Relaxed surfaces of CdY2S4 (Fd-3m)

Miller indices refer to the conventional cell with roughly a = 11.3 Å. A slab's termination, or an adsorbate's site, needn't be the most stable one. Unless it was free, the lattice is the bulk crystal's, which may come from another functional.

A (100) slab (8 Cd, 32 S and 16 Y atoms), relaxed in r2SCAN with the first 26 atoms held:
56
Lattice="7.9546 0 0 0 15.9093 0 0 0 26.5496" pbc="T T F"
S 1.879 1.989 11.791
S 6.076 1.989 11.791
S 1.879 9.943 11.791
S 6.076 9.943 11.791
Y 0 0 11.869
Y 0 3.977 11.869
S 1.879 5.966 11.946
S 6.076 5.966 11.946
Y 0 7.955 11.869
Y 0 11.932 11.869
S 1.879 13.921 11.946
S 6.076 13.921 11.946
Cd 3.977 1.989 13.275
Cd 3.977 9.943 13.275
S 0 4.087 14.604
S 0 7.845 14.604
S 0 12.042 14.604
S 0 15.8 14.604
Y 1.989 5.966 14.681
Y 5.966 5.966 14.681
Y 1.989 13.921 14.681
Y 5.966 13.921 14.681
S 3.977 4.087 14.758
S 3.977 7.845 14.758
S 3.977 12.042 14.758
S 3.977 15.8 14.758
S 3.977 3.924 8.821
S 3.977 8.008 8.821
Cd 0 13.921 8.818
S 3.977 0.178 8.91
S 3.977 11.754 8.91
S 0 0.315 9.019
S 0 11.617 9.019
Y 2.116 2.13 9.183
Y 5.839 2.13 9.183
S 0 3.724 9.168
S 0 8.208 9.168
Y 2.116 9.802 9.183
Y 5.839 9.802 9.183
Cd 3.977 13.921 10.229
Cd 3.977 5.966 10.359
Cd 0 2.225 16.339
Cd 0 9.707 16.339
Y 3.977 0.308 17.349
Y 3.977 11.624 17.349
Y 3.977 4.048 17.385
S 2.154 5.966 17.382
S 5.801 5.966 17.382
Y 3.977 7.884 17.385
S 2.333 13.921 17.525
S 5.622 13.921 17.525
Cd 0 13.921 17.609
S 2.107 2.03 17.721
S 5.848 2.03 17.721
S 2.107 9.902 17.721
S 5.848 9.902 17.721

A (111) slab (8 Cd, 32 S and 16 Y atoms), relaxed in r2SCAN:
56
Lattice="7.9546 0 0 0 13.7779 0 0 0 28.2899" pbc="T T F"
Y 5.966 3.334 8.04
S 1.989 8.211 9.116
S 0.207 11.449 9.181
S 3.771 11.449 9.181
S 4.085 4.449 9.273
S 7.847 4.449 9.273
S 5.966 1.228 9.357
S 5.966 7.958 9.409
S 1.989 1.236 9.537
Cd 1.989 5.882 9.539
Cd 5.966 12.289 9.56
Y 0.011 9.219 10.668
Y 3.966 9.219 10.668
Y 1.989 12.615 10.784
Y 5.966 5.838 10.947
Y 0.06 2.209 11.05
Y 3.917 2.209 11.05
S 1.989 10.303 12.276
S 5.966 3.468 12.369
S 4.041 6.973 12.42
S 7.891 6.973 12.42
S 5.966 10.265 12.356
S 0.099 0.001 12.551
S 3.878 0.001 12.551
S 1.989 3.331 12.582
Cd 1.989 5.791 13.409
Cd 5.966 12.564 13.512
Y 5.966 8.162 14.039
Y 1.989 1.023 14.251
Cd 1.989 10.399 14.778
Cd 5.966 3.395 14.88
S 5.966 5.854 15.708
S 4.076 9.184 15.739
S 7.856 9.184 15.739
S 0.064 2.212 15.87
S 3.913 2.212 15.87
S 1.989 5.717 15.92
S 1.989 12.698 15.934
S 5.966 12.661 16.014
Y 4.038 6.977 17.239
Y 7.894 6.977 17.239
Y 1.989 3.347 17.343
Y 5.966 10.348 17.506
Y 3.989 13.744 17.622
Y 7.943 13.744 17.622
Cd 1.989 10.674 18.729
Cd 5.966 3.303 18.751
S 5.966 7.949 18.752
S 1.989 1.227 18.881
S 1.989 7.957 18.933
S 0.108 4.736 19.017
S 3.869 4.736 19.017
S 4.184 11.514 19.109
S 7.748 11.514 19.109
S 5.966 0.974 19.174
Y 1.989 5.851 20.249

A (100) slab (4 Cd, 16 S and 8 Y atoms), relaxed in r2SCAN with the first 14 atoms held:
28
Lattice="7.9546 0 0 0 7.9546 0 0 0 25.2208" pbc="T T F"
Cd 1.989 3.977 10.462
S 5.966 1.879 11.791
S 5.966 6.076 11.791
Y 0 0 11.869
Y 3.977 0 11.869
S 1.989 1.879 11.946
S 1.989 6.076 11.946
Cd 5.966 3.977 13.275
S 0.11 0 14.604
S 3.868 0 14.604
Y 1.989 1.989 14.681
Y 1.989 5.966 14.681
S 0.11 3.977 14.758
S 3.868 3.977 14.758
S 4.322 0 8.935
S 7.61 0 8.935
S 4.061 3.977 8.872
S 7.871 3.977 8.872
Cd 1.989 0 9.056
Y 5.966 2.194 9.229
Y 5.966 5.761 9.229
Cd 5.966 0 16.487
S 1.989 2.167 17.308
S 1.989 5.788 17.308
Y 3.989 3.977 17.403
Y 7.943 3.977 17.403
S 5.966 2.18 17.652
S 5.966 5.775 17.652

A (311) slab (6 Cd, 24 S and 12 Y atoms), relaxed in r2SCAN with the first 18 atoms held:
42
Lattice="7.9546 0 0 -3.9773 13.1913 0 0 0 25.4756" pbc="T T F"
S 0.11 1.232 11.042
S 3.868 1.232 11.042
S -1.989 7.927 11.089
S 1.989 7.861 11.229
Cd 5.966 5.396 11.536
Y 1.989 2.998 11.96
Y 0 9.594 11.96
Y 3.977 9.594 11.96
Cd 5.966 0.6 12.384
S -1.989 11.326 12.691
S 1.989 11.26 12.831
S 0.11 4.764 12.878
S 3.868 4.764 12.878
Y 1.989 6.596 13.656
S 0.11 8.427 14.434
S 3.868 8.427 14.434
S 1.989 1.931 14.48
S 5.966 1.865 14.621
S 4.172 7.371 7.414
S 5.98 0.912 7.546
S 1.979 0.84 7.933
Y -0.059 2.423 8.703
Y 4.032 2.399 8.679
Y -2.285 8.933 8.67
Cd 1.852 11.979 8.715
S 5.946 4.185 9.272
Cd 2.921 6.475 9.281
S -0.186 10.641 9.325
S 2.017 4.131 9.385
S 4.006 10.803 9.463
Y -1.983 12.624 10.206
Cd -1.997 7.249 15.149
Cd -1.799 12.591 15.071
Y 3.986 3.711 15.291
Y 1.992 10.288 15.322
Y 0.022 3.613 15.617
S 2.055 5.332 15.997
S 4.048 11.673 16.199
S 5.913 5.196 16.368
S 0.296 11.983 16.396
Y 6.41 0.413 16.782
S -0.293 2.31 17.82

A (310) slab (12 Cd, 48 S and 24 Y atoms), relaxed in r2SCAN with the first 32 atoms held:
84
Lattice="11.2496 0 0 0 17.7871 0 0 0 25.2299" pbc="T T F"
S 2.89 3.459 10.465
S 2.735 12.353 10.465
S 5.702 6.177 11.207
S 11.172 15.07 11.207
Cd 9.843 1.779 11.305
Y 8.437 6.225 11.305
Cd 7.031 10.672 11.305
Y 8.437 15.119 11.305
S 11.172 6.274 11.403
S 5.702 15.168 11.403
S 2.89 0.098 12.146
S 2.735 8.992 12.146
Y 5.625 0 12.195
S 8.515 8.796 12.244
Y 0 8.894 12.195
S 8.36 17.689 12.244
S 5.547 2.619 12.986
S 0.077 11.513 12.986
Y 2.812 2.668 13.084
Cd 4.219 7.115 13.084
Y 2.812 11.562 13.084
Cd 1.406 16.008 13.084
S 0.077 2.717 13.182
S 5.547 11.611 13.182
S 8.515 5.434 13.924
S 8.36 14.328 13.924
S 2.735 5.238 14.022
Y 0 5.336 13.973
S 2.89 14.132 14.022
Y 5.625 14.23 13.973
S 11.172 7.955 14.765
S 5.702 16.849 14.765
S 11.188 5.354 7.505
S 5.686 14.247 7.505
S 5.981 4.62 7.816
S 10.893 13.514 7.816
Y 8.609 4.731 7.963
Y 8.266 13.625 7.963
S 2.942 7.328 8.513
S 2.683 16.221 8.513
Cd 10.858 7.585 8.569
Cd 6.017 16.479 8.569
S 8.291 7.201 8.72
S 8.583 16.094 8.72
Y 5.564 7.136 8.781
Y 0.061 16.029 8.781
S 0.008 0.89 9.309
S 5.617 9.784 9.309
S 5.403 0.903 9.52
Cd 1.586 5.349 9.477
S 0.222 9.797 9.52
Cd 4.039 14.243 9.477
Y 2.617 0.825 9.647
Y 3.008 9.719 9.647
Y 5.644 3.542 10.34
S 8.409 3.663 10.309
Y 11.231 12.436 10.34
S 8.466 12.557 10.309
Cd 7.095 3.524 14.934
S 5.654 8.07 14.923
Cd 9.779 12.418 14.934
S 11.22 16.964 14.923
Y 8.448 8.018 15.132
Y 8.427 16.912 15.132
Y 11.086 1.875 15.647
Y 5.788 10.769 15.647
S 2.629 1.796 15.722
S 2.996 10.689 15.722
S 8.515 1.688 15.784
S 8.359 10.582 15.784
Cd 1.959 8.431 16.163
Cd 3.666 17.324 16.163
S 0.142 4.355 16.471
S 5.483 13.249 16.471
Y 2.778 4.447 16.561
Y 2.847 13.341 16.561
S 5.42 4.147 16.725
S 0.205 13.04 16.725
Y 5.666 6.659 17.183
Y 11.209 15.552 17.183
S 8.031 7.355 17.577
S 8.843 16.249 17.577
S 3.029 6.879 17.731
S 2.596 15.772 17.731

A (210) slab (20 Cd, 80 S and 40 Y atoms), relaxed in r2SCAN:
140
Lattice="13.7779 0 0 -4.5926 20.5388 0 0 0 28.0853" pbc="T T F"
S 2.488 17.384 7.481
S 1.868 1.771 7.601
S 9.512 17.506 7.595
S 9.086 1.599 7.818
Y 3.448 19.627 8.063
Y -3.137 19.893 8.109
S 7.898 8.694 8.678
S 12.638 3.443 8.795
S 0.9 9.151 8.833
S -0.992 18.765 8.943
S 5.894 3.971 9.029
S 3.432 13.593 8.966
Cd 7.533 17.274 8.99
Y 11.328 1.17 9.155
S 10.429 14.015 9.187
Y -2.313 16.455 9.215
S 5.803 19.096 9.167
Y 7.072 6.4 9.266
Y 2.462 11.233 9.406
Cd 2.357 15.94 9.45
Y 1.136 2.539 9.929
Cd 2.022 7.339 9.869
Y 7.904 2.563 10.035
S 13.681 0.051 10.158
S 4.685 10.309 10.192
S 2.316 5.014 10.323
Cd 11.557 5.015 10.255
S 9.073 5.073 10.328
S 11.419 10.462 10.313
S 2.375 20.514 10.305
Y 5.584 12.848 10.362
S -0.117 15.326 10.399
S 6.803 15.306 10.353
Y -1.395 12.892 10.523
Cd 9.012 9.65 10.626
Cd -0.098 20.016 10.908
Y 4.65 4.065 11.39
Y -0.294 9.346 11.356
S 10.165 1.586 11.465
S 3.327 1.67 11.505
S 0.957 11.785 11.479
S 7.871 11.926 11.52
Y 9.1 14.347 11.472
S 5.779 6.601 11.563
S -1.048 6.734 11.599
S -3.44 16.861 11.59
S 3.5 17.038 11.649
Y 4.565 19.558 11.631
Cd 4.62 8.812 12.23
Cd 9.207 19.095 12.223
S 0.128 3.055 12.642
S 6.885 3.114 12.592
S 2.113 8.166 12.581
Y 1.138 5.547 12.795
Y 8.026 5.594 12.816
S 4.692 13.41 12.786
Y 5.701 15.97 12.828
S 6.77 18.495 12.817
S 9.171 8.087 12.852
S -2.413 13.528 12.859
Y -1.156 15.956 12.882
S -0.012 18.411 12.945
Cd 2.263 12.908 13.399
Cd 11.558 2.505 13.461
S 3.411 4.541 13.863
S 7.941 14.836 13.898
Y 2.296 2.054 14.043
S 10.304 4.707 14.01
Y 11.455 7.197 14.038
S -1.073 9.623 13.97
Y 6.889 12.323 14.043
Y 2.323 17.449 14.047
S 1.073 15.024 14.115
S 3.474 19.939 14.076
S 5.836 9.811 14.187
S -3.411 20.106 14.222
Cd 6.813 1.603 14.624
Cd -2.263 11.739 14.686
S 0.012 6.235 15.14
Y 1.156 8.691 15.203
S 2.413 11.119 15.227
S 4.607 16.56 15.233
S 7.008 6.151 15.268
Y 8.077 8.676 15.257
S 9.086 11.237 15.299
Y -1.138 19.099 15.29
Y 5.752 19.053 15.269
S 4.465 1.053 15.443
S 11.485 0.993 15.493
S -2.113 16.48 15.504
Cd 4.571 5.552 15.862
Cd 9.158 15.834 15.856
S 10.278 7.608 16.437
Y 9.212 5.088 16.455
S 3.44 7.785 16.495
S 1.048 17.913 16.486
S 7.999 18.045 16.522
S 1.265 2.438 16.58
S 8.205 2.522 16.62
Y 4.678 10.3 16.613
S 5.907 12.721 16.566
S -0.957 12.862 16.607
Y 13.72 0.042 16.696
Y 0.294 15.301 16.729
Cd 0.098 4.631 17.177
Cd 4.765 14.997 17.459
Y 1.395 11.754 17.562
S 0.117 9.321 17.687
S 6.975 9.341 17.733
Y 8.194 11.799 17.723
S 11.403 4.132 17.78
S 2.359 14.184 17.772
S -2.316 19.633 17.763
Cd 2.221 19.631 17.831
S 4.705 19.574 17.757
S 4.69 4.056 17.927
S 9.092 14.337 17.894
Y 10.467 1.544 18.051
Y 3.457 1.569 18.156
Cd -2.022 17.308 18.216
Cd 11.421 8.707 18.635
Y -2.462 13.414 18.679
Y 6.705 18.246 18.819
Y 7.043 2.937 18.93
S 7.975 5.55 18.918
Y 2.313 8.192 18.87
S 3.349 10.631 18.898
S 12.476 0.137 19.056
S 0.992 5.881 19.142
Cd 6.245 7.373 19.096
S 10.346 11.053 19.119
S 5.732 0.664 19.29
S -0.9 15.495 19.252
S 5.88 15.953 19.407
Y 3.137 4.754 19.976
Y 10.33 5.019 20.022
S 9.285 2.509 20.267
S 2.724 2.337 20.484
S 4.266 7.14 20.49
S 11.29 7.262 20.604
